Relaxed structures: P-1 HfZrO4(110) [baddeleyite (110)] on P63/m PrBr3(11-20)

3 cells of HfZrO4(110) on 2 of PrBr3(11-20), with [1-1-1] along [0001]; the film is strained by +4.5% and +1.6% in the plane and −2.1% along its normal. The learned potential PET-MAD placed the film on the substrate, for up to three pairs of terminations. DFT then relaxed up to 6 Å on each side of the interface, with the rest of the substrate held and the rest of the film rigid, and the same atoms of each slab alone.

The interface (60 Br, 30 Hf, 120 O, 20 Pr and 30 Zr atoms), relaxed in r2SCAN+rVV10:
260
Lattice="8.8832 0 0 0 13.7427 0 0 0 51.84" pbc="T T F"
Br 3.335 11.335 6.761
Br 7.776 11.335 6.761
Br 1.114 0.577 7.486
Br 5.556 0.577 7.486
Br 1.112 4.038 7.78
Br 5.553 4.038 7.78
Pr 1.109 11.469 8.79
Pr 5.55 11.469 8.79
Pr 3.33 2.319 8.87
Pr 7.771 2.319 8.87
Br 3.334 9.444 9.645
Br 7.776 9.444 9.645
Br 3.331 13.158 10.068
Br 7.772 13.158 10.068
Br 3.333 4.829 10.695
Br 7.775 4.829 10.695
Br 1.112 2.034 10.974
Br 5.553 2.034 10.974
Br 1.112 7.454 11.572
Br 5.553 7.454 11.572
Br 1.11 11.096 11.96
Br 5.552 11.096 11.96
Pr 1.11 4.581 12.835
Pr 5.552 4.581 12.835
Pr 3.331 9.162 12.835
Pr 7.773 9.162 12.835
Br 3.331 2.639 13.676
Br 7.773 2.639 13.676
Br 3.331 6.28 14.096
Br 7.773 6.28 14.096
Br 3.331 11.694 14.7
Br 7.773 11.694 14.7
Br 1.11 8.919 14.937
Br 5.552 8.919 14.937
Br 1.11 0.591 15.541
Br 5.552 0.591 15.541
Br 1.11 4.232 15.961
Br 5.552 4.232 15.961
Pr 3.331 2.29 16.802
Pr 7.773 2.29 16.802
Pr 1.11 11.452 16.802
Pr 5.552 11.452 16.802
Br 3.331 9.511 17.643
Br 7.773 9.511 17.643
Br 3.331 13.152 18.063
Br 7.773 13.152 18.063
Br 3.331 4.823 18.667
Br 7.773 4.823 18.667
Br 1.11 2.048 18.904
Br 5.552 2.048 18.904
Br 1.11 7.462 19.508
Br 5.552 7.462 19.508
Br 1.11 11.103 19.928
Br 5.552 11.103 19.928
Pr 1.11 4.581 20.769
Pr 5.552 4.581 20.769
Pr 3.331 9.162 20.769
Pr 7.773 9.162 20.769
Br 3.346 2.65 21.629
Br 7.777 2.606 21.579
Br 3.334 6.285 22.011
Br 7.771 6.273 22.012
Br 3.32 11.657 22.647
Br 7.764 11.689 22.604
Br 1.093 8.91 22.903
Br 5.539 8.898 22.902
Br 5.499 0.53 23.441
Br 1.217 0.514 23.462
Br 1.123 4.251 23.874
Br 5.582 4.256 23.919
Pr 7.808 2.14 24.611
Pr 5.546 11.4 24.715
Pr 3.387 2.278 24.758
Pr 1.059 11.418 24.761
Br 7.715 9.656 25.756
Br 3.241 9.774 25.871
Br 7.761 13.116 26.022
Br 3.424 13.227 26.128
Br 1.051 2.409 26.625
Br 5.773 2.321 26.735
O 1.419 13.061 28.828
O 4.3 3.923 28.863
O 5.659 6.059 28.907
O 7.349 8.475 28.855
O 8.673 10.646 28.9
O 7.604 0.631 28.969
O 2.759 1.467 28.962
O 1.628 5.236 28.98
O 4.642 9.812 28.962
O 2.518 7.772 29.144
O 5.516 12.337 29.12
O 8.396 3.179 29.218
Zr 6.496 4.162 29.187
Zr 0.623 8.739 29.214
Zr 3.603 13.325 29.189
Hf 0.624 1.272 29.336
Hf 6.561 10.422 29.348
Hf 3.548 5.849 29.363
O 4.78 0.851 30.26
O 7.681 5.441 30.254
O 1.792 10.013 30.272
Hf 3.707 2.676 30.423
Hf 6.668 7.252 30.398
Hf 0.772 11.845 30.394
Zr 0.665 4.488 30.509
Zr 3.672 9.076 30.491
Zr 6.641 13.643 30.497
O 1.506 2.534 30.844
O 5.827 3.304 30.779
O 4.468 7.118 30.846
O 8.821 7.862 30.786
O 7.447 11.68 30.841
O 2.908 12.436 30.767
O 0.166 0.158 30.999
O 3.097 4.753 31.019
O 6.08 9.329 30.998
O 6.889 1.108 32.283
O 0.943 5.691 32.294
O 3.925 10.265 32.284
O 8.302 3.402 32.398
O 2.381 7.98 32.401
O 5.347 12.56 32.395
O 4.11 2.47 32.471
O 7.063 7.056 32.462
O 1.152 11.636 32.462
Zr 0.354 1.489 32.631
Zr 3.313 6.076 32.641
Zr 6.278 10.652 32.636
Hf 6.188 3.225 32.799
Hf 0.264 7.803 32.803
Hf 3.225 12.384 32.793
O 2.181 0.427 32.979
O 5.138 5.006 32.988
O 8.099 9.588 32.988
O 1.503 2.81 33.791
O 4.464 7.391 33.791
O 7.425 11.972 33.791
Hf 0.438 4.575 34.03
Hf 3.399 9.156 34.03
Hf 6.36 13.737 34.03
Zr 3.299 1.776 34.197
Zr 6.26 6.356 34.197
Zr 0.338 10.937 34.197
O 8.417 0.774 34.306
O 2.495 5.354 34.306
O 5.455 9.935 34.306
O 7.174 4.386 34.411
O 1.252 8.967 34.411
O 4.213 13.548 34.411
O 5.67 2.092 34.491
O 8.631 6.673 34.491
O 2.709 11.254 34.491
O 3.588 3.107 35.848
O 6.549 7.688 35.848
O 0.627 12.269 35.848
O 2.092 0.811 35.924
O 5.053 5.392 35.924
O 8.014 9.973 35.924
O 0.848 4.43 36.031
O 3.809 9.011 36.031
O 6.77 13.592 36.031
Zr 5.964 3.425 36.14
Zr 0.042 8.006 36.14
Zr 3.003 12.587 36.14
Hf 8.824 0.625 36.308
Hf 2.902 5.206 36.308
Hf 5.863 9.787 36.308
O 7.762 2.393 36.546
O 1.84 6.974 36.546
O 4.801 11.555 36.546
O 4.137 0.207 37.338
O 7.098 4.788 37.338
O 1.176 9.369 37.338
Hf 3.073 1.973 37.577
Hf 6.034 6.554 37.577
Hf 0.112 11.134 37.577
Zr 0.011 3.754 37.744
Zr 2.972 8.335 37.744
Zr 5.933 12.916 37.744
O 5.129 2.752 37.854
O 8.09 7.333 37.854
O 2.168 11.914 37.854
O 0.925 1.784 37.959
O 2.383 4.071 38.039
O 3.886 6.364 37.959
O 5.344 8.652 38.039
O 6.847 10.945 37.959
O 8.305 13.233 38.039
O 6.223 0.505 39.395
O 0.301 5.086 39.395
O 3.262 9.667 39.395
O 7.688 2.79 39.472
O 1.766 7.371 39.472
O 4.727 11.952 39.472
O 3.483 1.827 39.578
O 6.444 6.408 39.578
O 0.522 10.989 39.578
Zr 8.598 0.823 39.687
Zr 2.676 5.404 39.687
Zr 5.637 9.985 39.687
Hf 5.536 2.603 39.855
Hf 8.497 7.184 39.855
Hf 2.575 11.765 39.855
O 4.474 4.372 40.093
O 7.436 8.953 40.093
O 1.513 13.533 40.093
O 0.83 2.166 40.897
O 3.791 6.747 40.897
O 6.752 11.328 40.897
Hf 8.67 3.956 41.081
Hf 2.748 8.537 41.081
Hf 5.709 13.117 41.081
Zr 2.66 1.104 41.247
Zr 5.621 5.685 41.247
Zr 8.582 10.266 41.247
O 7.789 0.113 41.418
O 1.866 4.693 41.418
O 4.827 9.274 41.418
O 6.556 3.783 41.478
O 0.634 8.363 41.478
O 3.595 12.944 41.478
O 5.016 1.492 41.6
O 7.977 6.073 41.6
O 2.055 10.654 41.6
O 2.842 2.421 42.891
O 5.804 7.002 42.891
O 8.765 11.583 42.891
O 1.501 0.05 43.045
O 4.462 4.631 43.045
O 7.423 9.211 43.045
O 0.119 3.891 43.102
O 3.08 8.472 43.102
O 6.041 13.053 43.102
Zr 5.278 2.684 43.401
Zr 8.239 7.265 43.401
Zr 2.317 11.846 43.401
Hf 2.264 4.494 43.486
Hf 5.225 9.075 43.486
Hf 8.186 13.656 43.486
O 7.155 1.734 43.626
O 1.232 6.315 43.626
O 4.194 10.896 43.626
Hf 2.401 1.32 44.542
Hf 5.362 5.901 44.542
Hf 8.323 10.481 44.542
Zr 8.339 3.012 44.676
O 6.421 3.993 44.739
Zr 2.417 7.592 44.676
O 0.499 8.574 44.739
Zr 5.378 12.173 44.676
O 3.46 13.155 44.739
O 4.316 1.946 44.925
O 7.277 6.527 44.925
O 1.355 11.108 44.925
O 0.297 1.123 44.971
O 1.595 3.283 45.047
O 3.259 5.704 44.971
O 4.556 7.864 45.047
O 6.22 10.285 44.971
O 7.517 12.444 45.047

The strained slab of P-1 HfZrO4(110) [baddeleyite (110)] alone (30 Hf, 120 O and 30 Zr atoms), relaxed in r2SCAN+rVV10:
180
Lattice="8.8832 0 0 0 13.7427 0 0 0 30.24" pbc="T T F"
O 4.391 3.912 7.021
O 7.352 8.493 7.021
O 1.43 13.074 7.021
O 2.733 1.494 7.098
O 5.694 6.074 7.098
O 8.655 10.655 7.099
O 7.589 0.657 7.155
O 1.667 5.238 7.154
O 4.628 9.819 7.154
O 8.442 3.195 7.334
O 2.52 7.776 7.334
O 5.481 12.357 7.334
Zr 6.538 4.179 7.389
Zr 0.616 8.76 7.389
Zr 3.577 13.341 7.388
Hf 0.622 1.283 7.523
Hf 3.583 5.864 7.523
Hf 6.544 10.445 7.523
O 4.75 0.868 8.45
O 7.711 5.449 8.45
O 1.789 10.03 8.45
Hf 3.721 2.692 8.576
Hf 6.682 7.273 8.576
Hf 0.76 11.854 8.576
Zr 0.703 4.5 8.675
Zr 3.664 9.081 8.675
Zr 6.625 13.662 8.675
O 1.517 2.546 9.023
O 5.862 3.296 8.963
O 4.478 7.127 9.023
O 8.823 7.877 8.963
O 7.439 11.707 9.023
O 2.9 12.458 8.963
O 0.173 0.181 9.176
O 3.134 4.762 9.176
O 6.095 9.343 9.176
O 6.89 1.114 10.466
O 0.968 5.695 10.466
O 3.929 10.276 10.466
O 4.111 2.485 10.644
O 8.31 3.408 10.582
O 7.072 7.066 10.644
O 2.388 7.989 10.581
O 1.15 11.647 10.644
O 5.349 12.57 10.581
Zr 0.361 1.502 10.815
Zr 3.323 6.083 10.815
Zr 6.284 10.664 10.815
Hf 6.192 3.233 10.98
Hf 0.27 7.814 10.98
Hf 3.231 12.395 10.98
O 2.184 0.436 11.167
O 5.145 5.017 11.167
O 8.106 9.598 11.167
O 1.509 2.819 11.97
O 4.47 7.4 11.97
O 7.431 11.981 11.97
Hf 6.367 0.004 12.209
Hf 0.445 4.585 12.209
Hf 3.406 9.166 12.209
Zr 3.305 1.785 12.376
Zr 6.266 6.366 12.376
Zr 0.344 10.947 12.376
O 8.423 0.783 12.486
O 2.501 5.364 12.486
O 5.462 9.945 12.486
O 7.18 4.396 12.591
O 1.258 8.976 12.591
O 4.219 13.557 12.591
O 5.677 2.102 12.671
O 8.638 6.683 12.671
O 2.716 11.264 12.671
O 3.595 3.117 14.027
O 6.556 7.698 14.027
O 0.634 12.279 14.027
O 2.099 0.821 14.104
O 5.06 5.402 14.104
O 8.021 9.983 14.104
O 0.855 4.439 14.21
O 3.816 9.02 14.21
O 6.777 13.601 14.21
Zr 5.97 3.435 14.319
Zr 0.048 8.016 14.319
Zr 3.009 12.597 14.319
Hf 8.83 0.635 14.487
Hf 2.908 5.215 14.487
Hf 5.869 9.796 14.487
O 7.769 2.403 14.726
O 1.846 6.984 14.726
O 4.807 11.565 14.726
O 4.144 0.217 15.518
O 7.105 4.798 15.518
O 1.183 9.379 15.518
Hf 3.079 1.982 15.757
Hf 6.041 6.563 15.757
Hf 0.118 11.144 15.757
Zr 0.018 3.764 15.924
Zr 2.979 8.345 15.924
Zr 5.94 12.925 15.924
O 5.136 2.762 16.033
O 8.097 7.343 16.033
O 2.175 11.924 16.033
O 0.932 1.793 16.138
O 3.893 6.374 16.138
O 6.854 10.955 16.138
O 2.389 4.08 16.218
O 5.35 8.661 16.218
O 8.311 13.242 16.218
O 6.23 0.515 17.575
O 0.307 5.096 17.575
O 3.268 9.676 17.575
O 7.694 2.8 17.651
O 1.772 7.381 17.651
O 4.733 11.961 17.651
O 3.49 1.837 17.758
O 6.451 6.418 17.758
O 0.528 10.999 17.758
Zr 8.605 0.833 17.867
Zr 2.683 5.413 17.867
Zr 5.644 9.994 17.867
Hf 5.543 2.613 18.035
Hf 8.504 7.194 18.035
Hf 2.582 11.775 18.035
O 4.481 4.381 18.273
O 7.442 8.962 18.273
O 1.52 13.543 18.273
O 0.837 2.175 19.077
O 3.797 6.756 19.077
O 6.759 11.337 19.077
Hf 8.677 3.965 19.26
Hf 2.755 8.546 19.26
Hf 5.715 13.127 19.26
Zr 2.667 1.114 19.427
Zr 5.628 5.695 19.427
Zr 8.589 10.276 19.427
O 7.795 0.122 19.597
O 1.873 4.703 19.597
O 4.834 9.284 19.597
O 6.563 3.792 19.658
O 0.641 8.373 19.658
O 3.602 12.954 19.658
O 5.023 1.502 19.78
O 7.984 6.083 19.78
O 2.062 10.664 19.78
O 2.849 2.431 21.071
O 5.81 7.012 21.071
O 8.771 11.593 21.071
O 1.508 0.059 21.224
O 4.469 4.64 21.224
O 7.43 9.221 21.224
O 0.126 3.901 21.282
O 3.087 8.482 21.282
O 6.048 13.062 21.282
Zr 5.285 2.694 21.58
Zr 8.245 7.275 21.58
Zr 2.323 11.856 21.58
Hf 2.271 4.504 21.666
Hf 5.232 9.085 21.666
Hf 8.193 13.666 21.666
O 7.161 1.744 21.806
O 1.239 6.325 21.806
O 4.2 10.906 21.806
Hf 2.407 1.329 22.722
Hf 5.368 5.91 22.722
Hf 8.329 10.491 22.722
Zr 8.345 3.021 22.855
O 6.427 4.003 22.919
Zr 2.423 7.602 22.855
O 0.505 8.584 22.919
Zr 5.384 12.183 22.855
O 3.466 13.165 22.919
O 4.322 1.956 23.104
O 7.283 6.536 23.104
O 1.361 11.117 23.104
O 0.304 1.133 23.151
O 1.601 3.292 23.226
O 3.265 5.714 23.151
O 4.562 7.873 23.226
O 6.226 10.295 23.151
O 7.524 12.454 23.226
